Relaxed structures from a DFT study of the etch step *Ag + *Cl → AgCl(g) (the Ag is an adatom, and takes Cl from the terrace) on Ag(111) with 0.9 Cl per nm² on its terrace

They can include metastable forms and reference structures, such as a clean host or a free molecule. Learned potentials proposed many of the starting structures, and made any amorphous part.

A slab (Ag65Cl), relaxed in r2SCAN+rVV10 with the first 32 atoms held:
66
Lattice="11.5303 0 0 -5.7651 9.9855 0 0 0 22.5" pbc="T T F"
Ag 0 1.664 6
Ag 2.883 1.664 6
Ag 5.765 1.664 6
Ag 8.648 1.664 6
Ag -1.441 4.161 6
Ag 1.441 4.161 6
Ag 4.324 4.161 6
Ag 7.206 4.161 6
Ag -2.883 6.657 6
Ag 0 6.657 6
Ag 2.883 6.657 6
Ag 5.765 6.657 6
Ag -4.324 9.153 6
Ag -1.441 9.153 6
Ag 1.441 9.153 6
Ag 4.324 9.153 6
Ag 1.441 0.832 8.354
Ag 4.324 0.832 8.354
Ag 7.206 0.832 8.354
Ag 10.089 0.832 8.354
Ag 0 3.329 8.354
Ag 2.883 3.329 8.354
Ag 5.765 3.329 8.354
Ag 8.648 3.329 8.354
Ag -1.441 5.825 8.354
Ag 1.441 5.825 8.354
Ag 4.324 5.825 8.354
Ag 7.206 5.825 8.354
Ag -2.883 8.321 8.354
Ag 0 8.321 8.354
Ag 2.883 8.321 8.354
Ag 5.765 8.321 8.354
Ag 2.876 0.005 10.688
Ag 5.763 0.012 10.721
Ag 8.636 0.007 10.713
Ag 11.525 0.005 10.694
Ag 1.439 2.504 10.684
Ag 4.33 2.493 10.686
Ag 7.195 2.493 10.721
Ag 10.068 2.491 10.709
Ag 0.006 4.99 10.693
Ag 2.875 4.991 10.684
Ag 5.758 4.996 10.689
Ag 8.645 4.994 10.696
Ag -1.443 7.491 10.697
Ag 1.435 7.51 10.709
Ag 4.317 7.491 10.694
Ag 7.203 7.491 10.692
Ag 2.834 1.641 13.02
Ag 0.005 1.667 13.032
Ag -1.431 4.179 13.037
Ag 4.319 4.213 13.021
Ag 7.2 4.195 13.038
Ag -0.011 6.639 13.038
Ag -2.889 6.661 13.045
Ag 2.883 6.651 13.033
Ag 5.765 6.67 13.046
Ag -4.336 9.147 13.045
Ag -1.474 9.141 13.037
Ag 4.341 9.143 13.029
Ag 5.725 1.688 13.069
Ag 8.7 1.708 13.068
Ag 1.451 4.155 13.074
Ag 1.43 9.085 13.067
Cl 7.354 0.746 15.097
Ag 4.173 2.58 15.163

A slab (Ag65Cl), relaxed in r2SCAN+rVV10 with the first 32 atoms held:
66
Lattice="11.5303 0 0 -5.7651 9.9855 0 0 0 22.5" pbc="T T F"
Ag 0 1.664 6
Ag 2.883 1.664 6
Ag 5.765 1.664 6
Ag 8.648 1.664 6
Ag -1.441 4.161 6
Ag 1.441 4.161 6
Ag 4.324 4.161 6
Ag 7.206 4.161 6
Ag -2.883 6.657 6
Ag 0 6.657 6
Ag 2.883 6.657 6
Ag 5.765 6.657 6
Ag -4.324 9.153 6
Ag -1.441 9.153 6
Ag 1.441 9.153 6
Ag 4.324 9.153 6
Ag 1.441 0.832 8.354
Ag 4.324 0.832 8.354
Ag 7.206 0.832 8.354
Ag 10.089 0.832 8.354
Ag 0 3.329 8.354
Ag 2.883 3.329 8.354
Ag 5.765 3.329 8.354
Ag 8.648 3.329 8.354
Ag -1.441 5.825 8.354
Ag 1.441 5.825 8.354
Ag 4.324 5.825 8.354
Ag 7.206 5.825 8.354
Ag -2.883 8.321 8.354
Ag 0 8.321 8.354
Ag 2.883 8.321 8.354
Ag 5.765 8.321 8.354
Ag -0.001 0.003 10.685
Ag 2.877 0.004 10.688
Ag 5.753 0.007 10.698
Ag 8.645 0.001 10.693
Ag 1.442 2.517 10.715
Ag 4.316 2.497 10.671
Ag 7.194 2.501 10.701
Ag 10.084 2.499 10.689
Ag 0.004 4.997 10.72
Ag 2.873 4.996 10.717
Ag 5.761 4.996 10.693
Ag 8.637 4.998 10.699
Ag -4.327 7.495 10.681
Ag -1.433 7.487 10.718
Ag 1.434 7.482 10.709
Ag 4.306 7.483 10.712
Ag 2.859 1.631 13.033
Ag -0.02 1.651 13.033
Ag 5.788 1.653 13.044
Ag 8.647 1.665 13.044
Ag -1.474 4.148 13.026
Ag 4.35 4.18 13.014
Ag -2.907 6.661 13.045
Ag 5.784 6.666 13.037
Ag -4.333 9.147 13.038
Ag 1.439 9.179 13.018
Ag 4.33 9.171 13.036
Ag 1.44 4.09 13.089
Ag 7.2 4.159 13.076
Ag -0.067 6.696 13.069
Ag 2.936 6.701 13.063
Ag -1.458 9.175 13.066
Cl 1.434 5.854 15.059
Ag 4.313 2.51 15.153

A slab (Ag65Cl), relaxed in r2SCAN+rVV10 with the first 32 atoms held:
66
Lattice="11.5303 0 0 -5.7651 9.9855 0 0 0 22.5" pbc="T T F"
Ag 0 1.664 6
Ag 2.883 1.664 6
Ag 5.765 1.664 6
Ag 8.648 1.664 6
Ag -1.441 4.161 6
Ag 1.441 4.161 6
Ag 4.324 4.161 6
Ag 7.206 4.161 6
Ag -2.883 6.657 6
Ag 0 6.657 6
Ag 2.883 6.657 6
Ag 5.765 6.657 6
Ag -4.324 9.153 6
Ag -1.441 9.153 6
Ag 1.441 9.153 6
Ag 4.324 9.153 6
Ag 1.441 0.832 8.354
Ag 4.324 0.832 8.354
Ag 7.206 0.832 8.354
Ag 10.089 0.832 8.354
Ag 0 3.329 8.354
Ag 2.883 3.329 8.354
Ag 5.765 3.329 8.354
Ag 8.648 3.329 8.354
Ag -1.441 5.825 8.354
Ag 1.441 5.825 8.354
Ag 4.324 5.825 8.354
Ag 7.206 5.825 8.354
Ag -2.883 8.321 8.354
Ag 0 8.321 8.354
Ag 2.883 8.321 8.354
Ag 5.765 8.321 8.354
Ag 5.763 -0.001 10.706
Ag 11.519 0.017 10.713
Ag -1.441 2.504 10.724
Ag 1.43 2.484 10.684
Ag 4.32 2.505 10.697
Ag 7.201 2.502 10.693
Ag -2.876 4.989 10.717
Ag -0.012 4.992 10.689
Ag 2.885 5.005 10.675
Ag 5.76 5.001 10.693
Ag -1.448 7.493 10.688
Ag 1.444 7.495 10.684
Ag 4.311 7.491 10.706
Ag 7.194 7.492 10.683
Ag -2.888 9.981 10.686
Ag 2.874 9.983 10.704
Ag 1.493 4.114 12.933
Ag 2.901 1.64 13.024
Ag 5.759 1.667 13.046
Ag 8.617 1.655 13.034
Ag 7.183 4.165 13.042
Ag -2.906 6.677 13.035
Ag -0.031 6.71 12.999
Ag 5.76 6.663 13.038
Ag -4.331 9.151 13.04
Ag -1.454 9.164 13.043
Ag 4.315 9.158 13.046
Ag -0.006 1.638 13.096
Ag -1.486 4.191 13.082
Ag 4.326 4.172 13.054
Ag 2.889 6.68 13.086
Ag 1.434 9.151 13.071
Ag 1.338 5.674 15.116
Cl -0.158 3.45 15.292

A slab (Ag65Cl), relaxed in r2SCAN+rVV10 with the first 32 atoms held:
66
Lattice="11.5303 0 0 -5.7651 9.9855 0 0 0 22.5" pbc="T T F"
Ag 0 1.664 6
Ag 2.883 1.664 6
Ag 5.765 1.664 6
Ag 8.648 1.664 6
Ag -1.441 4.161 6
Ag 1.441 4.161 6
Ag 4.324 4.161 6
Ag 7.206 4.161 6
Ag -2.883 6.657 6
Ag 0 6.657 6
Ag 2.883 6.657 6
Ag 5.765 6.657 6
Ag -4.324 9.153 6
Ag -1.441 9.153 6
Ag 1.441 9.153 6
Ag 4.324 9.153 6
Ag 1.441 0.832 8.354
Ag 4.324 0.832 8.354
Ag 7.206 0.832 8.354
Ag 10.089 0.832 8.354
Ag 0 3.329 8.354
Ag 2.883 3.329 8.354
Ag 5.765 3.329 8.354
Ag 8.648 3.329 8.354
Ag -1.441 5.825 8.354
Ag 1.441 5.825 8.354
Ag 4.324 5.825 8.354
Ag 7.206 5.825 8.354
Ag -2.883 8.321 8.354
Ag 0 8.321 8.354
Ag 2.883 8.321 8.354
Ag 5.765 8.321 8.354
Ag 2.869 0.007 10.688
Ag 5.765 0.001 10.701
Ag 8.646 0.001 10.697
Ag -1.447 2.515 10.72
Ag 1.435 2.496 10.687
Ag 4.316 2.503 10.707
Ag 7.204 2.499 10.695
Ag -2.881 5 10.726
Ag -0.011 4.991 10.69
Ag 2.884 5.001 10.683
Ag 5.755 4.995 10.705
Ag -1.464 7.494 10.685
Ag 1.449 7.494 10.677
Ag 4.313 7.485 10.709
Ag 7.207 7.481 10.714
Ag 5.755 9.982 10.687
Ag -0.02 6.737 12.93
Ag 0 1.641 13.039
Ag 2.879 1.657 13.048
Ag 5.759 1.667 13.048
Ag 8.636 1.652 13.044
Ag 1.467 4.113 12.998
Ag 7.178 4.15 13.036
Ag -4.338 9.156 13.046
Ag -1.461 9.19 13.023
Ag 4.32 9.15 13.047
Ag -1.439 4.117 13.086
Ag 4.312 4.164 13.073
Ag -2.918 6.676 13.094
Ag 2.897 6.656 13.096
Ag 5.756 6.656 13.053
Ag 1.445 9.158 13.058
Ag 1.239 5.806 15.119
Cl -1.428 5.639 15.295
